Relaxed surfaces of AgCNS (Pnnm)

Miller indices refer to the conventional cell with roughly a = 7.2 Å, b = 11.4 Å, c = 4.2 Å. A slab's termination, or an adsorbate's site, needn't be the most stable one. Unless it was free, the lattice is the bulk crystal's, which may come from another functional.

A (100) slab (8 Ag, 8 C, 8 N and 8 S atoms), relaxed in r2SCAN:
32
Lattice="4.1434 0 0 0 11.2593 0 0 0 27.9684" pbc="T T F"
S 2.072 8.487 7.189
C 2.072 7.111 8.085
Ag 0 9.606 8.234
N 2.072 6.133 8.727
N 0 0.473 8.758
C 0 1.457 9.378
Ag 2.072 4.222 9.701
S 0 2.841 10.291
S 0 8.44 10.696
C 0 9.82 11.602
Ag 2.072 7.267 11.674
N 2.072 5.144 12.236
N 0 10.783 12.26
Ag 0 1.655 12.732
C 2.072 4.189 12.913
S 2.072 2.809 13.808
S 2.072 8.45 14.16
C 2.072 7.07 15.056
Ag 0 9.605 15.237
N 0 0.476 15.708
N 2.072 6.116 15.733
Ag 2.072 3.992 16.295
C 0 1.44 16.366
S 0 2.819 17.273
S 0 8.418 17.678
Ag 2.072 7.038 18.267
C 0 9.802 18.59
N 2.072 5.126 19.242
N 0 10.787 19.211
Ag 0 1.653 19.735
C 2.072 4.149 19.884
S 2.072 2.772 20.779

A (011) slab (12 Ag, 12 C, 12 N and 12 S atoms), relaxed in r2SCAN:
48
Lattice="6.9388 0 0 0 11.9975 0 0 0 24.1224" pbc="T T F"
S 0.071 1.905 7.248
S 3.399 7.904 7.248
C 1.083 3.101 7.762
C 2.387 9.1 7.762
N 1.809 3.951 8.102
N 1.661 9.949 8.102
Ag 4.938 2.779 8.548
Ag 5.47 8.778 8.548
N 5.271 4.89 8.628
Ag 2.604 5.915 8.598
N 5.137 10.889 8.628
Ag 0.865 11.914 8.598
C 6.008 5.761 8.884
C 4.401 11.759 8.884
S 3.418 1.028 9.26
S 0.051 7.026 9.26
S 0.091 0.454 11.101
S 3.379 6.453 11.101
C 1.016 1.746 11.537
Ag 4.641 1.691 11.479
C 2.453 7.745 11.537
Ag 5.767 7.69 11.479
N 1.699 2.644 11.843
N 1.771 8.642 11.843
N 5.24 3.63 12.279
N 5.168 9.629 12.279
C 5.922 4.528 12.585
Ag 2.298 4.583 12.643
C 4.486 10.527 12.585
Ag 1.172 10.582 12.643
S 6.848 5.819 13.021
S 3.56 11.818 13.021
S 3.521 5.246 14.863
S 6.888 11.245 14.863
C 0.931 0.513 15.239
C 2.538 6.512 15.239
Ag 4.335 0.359 15.524
N 1.668 1.383 15.494
Ag 6.073 6.358 15.524
N 1.802 7.382 15.494
Ag 2.001 3.495 15.574
Ag 1.468 9.493 15.574
N 5.13 2.323 16.021
N 5.278 8.322 16.021
C 5.856 3.173 16.36
C 4.552 9.172 16.36
S 6.868 4.368 16.875
S 3.54 10.367 16.875

A (001) slab (12 Ag, 12 C, 12 N and 12 S atoms), relaxed in r2SCAN:
48
Lattice="6.9388 0 0 0 11.2593 0 0 0 24.7585" pbc="T T F"
S 6.864 2.867 7.193
S 0.075 8.392 7.193
C 0.944 4.138 7.393
C 5.994 7.121 7.393
N 1.685 5.033 7.528
N 5.254 6.226 7.528
Ag 4.754 4.283 8.208
Ag 2.184 6.976 8.208
Ag 0.861 1.532 9.098
Ag 6.078 9.728 9.098
N 5.199 0.447 9.396
C 4.465 1.354 9.409
S 3.455 2.657 9.438
S 3.484 8.602 9.438
C 2.474 9.905 9.409
N 1.74 10.812 9.396
Ag 4.672 4.044 11.296
C 1.04 4.149 11.342
N 1.717 5.101 11.334
N 5.221 6.159 11.334
C 5.899 7.111 11.342
Ag 2.266 7.215 11.296
S 0.124 2.779 11.362
S 6.815 8.48 11.362
N 5.187 0.529 13.424
C 4.51 1.481 13.417
S 3.593 2.851 13.397
S 3.345 8.409 13.397
C 2.429 9.778 13.417
N 1.752 10.73 13.424
Ag 1.203 1.585 13.463
Ag 5.736 9.674 13.463
S 6.924 2.972 15.32
C 0.996 4.275 15.349
C 5.943 6.984 15.349
S 0.015 8.287 15.32
N 1.73 5.182 15.363
N 5.209 6.077 15.363
Ag 4.33 4.098 15.661
Ag 2.608 7.161 15.661
Ag 1.285 1.346 16.55
Ag 5.654 9.913 16.55
N 5.154 0.597 17.231
N 1.785 10.663 17.231
C 4.414 1.491 17.366
C 2.525 9.768 17.366
S 3.395 2.762 17.566
S 3.544 8.497 17.566
